Relaxed surfaces of Ag5B3 (I4/mcm)

Miller indices refer to the conventional cell with roughly a = 5.8 Å, c = 12.9 Å. A slab's termination, or an adsorbate's site, needn't be the most stable one. Unless it was free, the lattice is the bulk crystal's, which may come from another functional.

A (103) slab (60 Ag and 36 B atoms), relaxed in r2SCAN with the first 38 atoms held:
96
Lattice="11.1242 0 0 2.9257 11.0283 0 0 0 24.9184" pbc="T T F"
Ag 6.1 0.236 10.654
B 4.252 1.823 10.732
Ag 7.563 5.75 10.654
B 5.715 7.337 10.732
Ag 1.861 1.361 10.81
Ag 3.323 6.875 10.81
Ag 6.268 3.143 11.098
Ag 7.731 8.657 11.098
B 8.642 0.072 11.253
B 10.105 5.586 11.253
Ag 9.083 3.493 11.596
Ag 10.546 9.007 11.596
B 8.061 1.399 11.939
B 9.524 6.913 11.939
Ag 11.898 3.842 12.093
Ag 13.361 9.357 12.093
Ag 3.718 0.11 12.381
Ag 5.181 5.624 12.381
Ag 10.603 1.235 12.537
B 2.789 5.162 12.459
Ag 12.065 6.749 12.537
B 4.252 10.676 12.459
Ag 3.886 3.017 12.825
Ag 5.349 8.531 12.825
B 7.47 4.507 12.98
B 8.933 10.021 12.98
Ag 6.157 1.318 13.323
Ag 7.62 6.832 13.323
B 6.307 3.643 13.666
B 7.77 9.157 13.666
Ag 9.891 5.133 13.821
Ag 11.354 10.647 13.821
Ag 1.712 1.401 14.108
Ag 3.175 6.915 14.108
B 10.988 2.987 14.186
B 12.451 8.501 14.186
Ag 8.596 2.525 14.264
Ag 10.059 8.039 14.264
Ag 12.167 4.661 7.379
Ag 11.031 2.073 7.545
Ag 2.607 2.352 7.799
B 1.501 0.439 7.949
Ag 7.975 5.654 7.919
Ag 8.145 2.68 7.996
B 3.342 4.391 7.999
Ag 12.333 7.514 7.95
Ag 3.899 7.896 8.038
Ag 9.777 10.986 8.014
B 4.786 9.925 8.082
B 9.977 4.017 8.302
B 10.271 5.642 8.268
B 2.885 5.879 8.329
Ag 9.626 7.933 8.268
Ag 13.519 10.244 8.267
Ag 5.238 2.59 8.586
Ag 6.599 8.276 8.568
B 11.373 9.389 8.584
Ag 3.785 0.096 9.014
B 6.785 4.066 8.998
Ag 5.276 5.658 8.957
B 8.344 9.571 9.037
Ag 9.904 1.475 9.847
B 10.015 4.75 9.839
B 11.613 10.326 9.838
Ag 12.144 5.679 9.953
Ag 3.275 3.958 10.348
Ag 4.623 9.563 10.408
Ag 3.38 9.908 14.522
Ag 1.773 4.34 14.564
Ag 4.568 4.729 14.961
B 5.946 2.863 15.071
B 7.306 8.502 15.066
Ag 7.441 10.996 15.094
B 8.466 0.684 15.877
Ag 10.596 1.315 15.904
B 9.749 6.256 15.898
Ag 11.912 6.811 15.945
B 7.039 7.548 16.299
Ag 12.138 9.711 16.317
Ag 10.607 4.281 16.419
B 5.582 2.182 16.596
Ag 7.826 5.412 16.621
B 3.009 5.794 16.582
Ag 5.608 9.383 16.589
B 6.147 3.731 16.656
Ag 6.618 0.159 16.933
B 1.824 4.782 16.934
Ag 3.133 8.05 16.874
Ag 9.198 8.196 16.892
B 3.386 10.261 16.87
Ag 8.174 2.631 16.988
Ag 5.283 6.408 16.972
B 1.522 0.397 17.06
Ag 1.516 2.622 17.263
Ag 3.721 1.028 17.375
Ag 4.014 3.858 17.525

A (103) slab (60 Ag and 36 B atoms), relaxed in r2SCAN with the first 38 atoms held:
96
Lattice="5.7049 0 0 0 21.5045 0 0 0 24.9184" pbc="T T F"
B 2.852 3.643 10.732
Ag 3.912 5.836 10.654
B 0 14.395 10.732
Ag 1.06 16.588 10.654
Ag 3.912 1.449 10.81
Ag 1.06 12.202 10.81
Ag 1.06 5.252 11.098
Ag 3.912 16.005 11.098
B 3.419 8.335 11.253
B 0.567 19.087 11.253
Ag 0 7.884 11.596
Ag 2.852 18.636 11.596
B 2.286 7.433 11.939
B 5.138 18.185 11.939
Ag 4.645 10.515 12.093
Ag 1.793 21.267 12.093
Ag 4.645 3.565 12.381
Ag 1.793 14.318 12.381
B 0 1.372 12.459
Ag 1.793 9.932 12.537
B 2.852 12.125 12.459
Ag 4.645 20.684 12.537
Ag 1.793 2.982 12.825
Ag 4.645 13.735 12.825
B 5.138 6.064 12.98
B 2.286 16.817 12.98
Ag 2.852 5.613 13.323
Ag 0 16.366 13.323
B 0.567 5.162 13.666
B 3.419 15.915 13.666
Ag 3.912 8.245 13.821
Ag 1.06 18.997 13.821
Ag 3.912 1.295 14.108
Ag 1.06 12.048 14.108
B 0 9.854 14.186
B 2.852 20.607 14.186
Ag 1.06 7.661 14.264
Ag 3.912 18.414 14.264
Ag 1.012 9.405 7.217
Ag 3.729 10.241 7.266
B 2.923 8.106 7.492
Ag 1.088 6.735 7.73
Ag 3.751 6.021 7.78
Ag 0.859 16.574 7.84
Ag 5.44 12.389 7.894
B 3.268 12.619 8.029
Ag 2.196 1.394 8.106
Ag 4.195 14.922 8.235
B 0.038 1.511 8.347
B 1.98 11.752 8.376
B 4.311 0.877 8.467
B 3.186 16.796 8.462
Ag 1.674 4.156 8.644
Ag 4.449 3.462 8.886
B 5.534 5.432 8.992
Ag 4.708 8.264 9.003
B 0.85 10.731 9.042
B 2.41 18.106 8.979
Ag 1.624 14.25 9.068
Ag 3.11 20.516 9.146
Ag 4.783 18.204 9.332
Ag 0.187 20.964 9.581
B 1.352 19.015 9.794
Ag 2.893 10.084 9.959
B 0.322 9.815 10.257
Ag 3.88 12.916 10.357
Ag 0.933 2.155 10.454
Ag 3.785 11.342 14.464
Ag 1.029 0.581 14.562
B 3.174 3.681 14.662
Ag 0.04 3.412 14.959
B 4.205 15.986 15.125
Ag 3.04 14.036 15.338
Ag 1.931 16.798 15.586
Ag 0.258 14.485 15.773
Ag 4.478 20.751 15.849
B 3.702 2.765 15.877
Ag 1.855 5.232 15.915
B 2.682 8.064 15.926
B 5.263 16.895 15.94
Ag 1.596 10.035 16.031
Ag 4.526 9.342 16.274
B 4.832 1.743 16.543
B 1.459 12.62 16.452
B 0.334 18.205 16.457
B 2.891 11.984 16.572
Ag 1.342 20.079 16.686
Ag 5.05 12.102 16.813
B 0.417 0.879 16.89
Ag 2.587 1.107 17.025
Ag 0.899 7.475 17.139
Ag 3.711 18.427 17.078
Ag 3.942 6.761 17.187
B 0.071 5.39 17.427
Ag 0.877 3.255 17.652
Ag 3.865 4.092 17.702

A (105) slab (50 Ag and 30 B atoms), relaxed in r2SCAN with the first 33 atoms held:
80
Lattice="5.7049 0 0 -2.8524 15.6778 0 0 0 27.7838" pbc="T T F"
B 0 14.435 11.581
B 0.567 5.814 11.938
Ag 1.793 0.913 11.988
Ag 1.06 10.35 12.054
Ag 2.852 5.298 12.173
Ag 4.645 0.247 12.292
B -0.567 4.783 12.409
Ag 3.912 9.683 12.358
B 2.852 11.84 12.765
B 2.286 3.219 13.122
Ag 1.793 7.755 13.238
Ag -1.793 13.996 13.173
Ag 0 2.703 13.358
Ag -1.06 7.088 13.543
Ag 1.06 13.33 13.477
B 3.419 2.188 13.593
B 0 9.245 13.95
B 0.567 0.624 14.307
Ag 1.06 5.16 14.423
Ag -1.06 11.401 14.357
Ag 2.852 0.108 14.542
Ag 3.912 4.494 14.727
Ag 1.793 10.735 14.661
B 2.286 15.271 14.777
B 2.852 6.65 15.134
Ag 3.912 8.806 15.542
B -0.567 13.707 15.491
Ag 1.793 2.565 15.607
Ag 2.852 13.191 15.727
Ag 1.06 8.14 15.846
Ag 4.645 1.899 15.912
B 0.567 12.676 15.962
B 0 4.055 16.319
Ag 5.641 0.058 7.424
B 3.521 0.71 7.462
B -0.491 15.323 7.547
B -1.36 14.033 7.901
Ag 0.806 13.143 8.272
Ag 4.506 2.431 8.501
B -1.729 12.621 8.543
Ag 1.772 1.816 8.824
Ag 2.509 10.965 9.035
B -0.81 11.39 9.015
B 2.901 3.751 9.321
B 0.18 10.259 9.506
Ag 4.332 5.378 9.805
Ag 0.92 15.584 9.773
B 1.284 9.196 9.94
Ag -1.895 14.863 10.074
Ag 1.578 6.822 10.237
Ag -0.928 8.181 10.213
B 0.017 1.408 10.34
B 2.714 8.843 10.539
Ag 1.02 3.716 10.593
Ag 1.861 13.015 10.928
Ag 3.98 2.853 11.207
Ag -0.996 12.267 11.208
B 3.142 11.12 16.721
Ag 1.095 0.031 16.791
Ag -1.091 6.33 16.829
Ag 0.133 10.617 16.841
Ag 1.067 15.015 17.03
Ag 1.681 5.631 17.084
B 3.709 9.906 17.608
B 2.738 1.736 17.722
Ag 3.791 3.767 17.735
Ag -0.964 13.059 17.832
B -0.896 8.751 18.024
Ag 0.911 3.055 18.162
B 0.474 7.994 18.216
Ag 1.863 12.348 18.287
Ag 2.61 8.039 18.351
Ag 4.563 1.262 18.973
Ag 1.765 0.624 19.459
Ag 0.889 10.026 19.542
Ag -1.837 10.863 19.707
B 0.052 12.163 19.787
Ag 0.885 14.299 19.969
B 2.749 15.381 20.043
Ag -1.818 13.593 20.378

A (100) slab (40 Ag and 24 B atoms), relaxed in r2SCAN with the first 24 atoms held:
64
Lattice="5.7049 0 0 0 13.0205 0 0 0 25.8098" pbc="T T F"
Ag 4.645 1.989 11.112
Ag 1.06 4.521 11.112
Ag 1.06 8.5 11.112
Ag 4.645 11.031 11.112
Ag 1.793 1.989 11.845
Ag 3.912 4.521 11.845
Ag 3.912 8.5 11.845
Ag 1.793 11.031 11.845
B 3.419 0 12.338
B 2.286 6.51 12.338
Ag 0 0 12.905
B 0 3.255 12.905
Ag 0 6.51 12.905
B 0 9.765 12.905
B 2.286 0 13.472
B 3.419 6.51 13.472
Ag 3.912 1.989 13.965
Ag 1.793 4.521 13.965
Ag 1.793 8.5 13.965
Ag 3.912 11.031 13.965
Ag 1.06 1.989 14.697
Ag 4.645 4.521 14.697
Ag 4.645 8.5 14.697
Ag 1.06 11.031 14.697
Ag 3.147 6.698 7.321
Ag 2.848 11.913 7.432
B 1.43 0.373 7.98
Ag 1.902 9.163 7.979
B 1.098 7.114 8.115
Ag 5.579 11.337 8.147
Ag 2.838 2.118 8.219
Ag 5.671 2.197 8.245
Ag 1.536 4.603 8.362
Ag 4.938 8.539 8.733
Ag 4.41 4.519 8.943
B 3.629 10.445 8.866
B 0.536 0.215 9.272
B 0.217 6.432 9.263
B 2.854 3.325 10.098
Ag 2.835 6.615 10.083
B 2.93 9.754 10.132
Ag 2.81 13.002 10.108
B 5.122 6.357 10.667
B 0.25 12.97 10.79
B 0.25 6.46 15.02
B 5.122 12.867 15.142
Ag 2.835 0.105 15.727
B 2.93 3.244 15.678
Ag 2.81 6.492 15.702
B 2.854 9.835 15.712
B 0.536 6.725 16.537
B 0.217 12.942 16.546
B 3.629 3.935 16.944
Ag 4.41 11.029 16.867
Ag 4.938 2.029 17.077
Ag 1.536 11.114 17.448
Ag 2.838 8.628 17.591
Ag 5.671 8.708 17.564
B 1.098 0.604 17.695
Ag 5.579 4.826 17.663
Ag 1.902 2.653 17.83
B 1.43 6.883 17.83
Ag 2.848 5.403 18.377
Ag 3.147 0.188 18.489
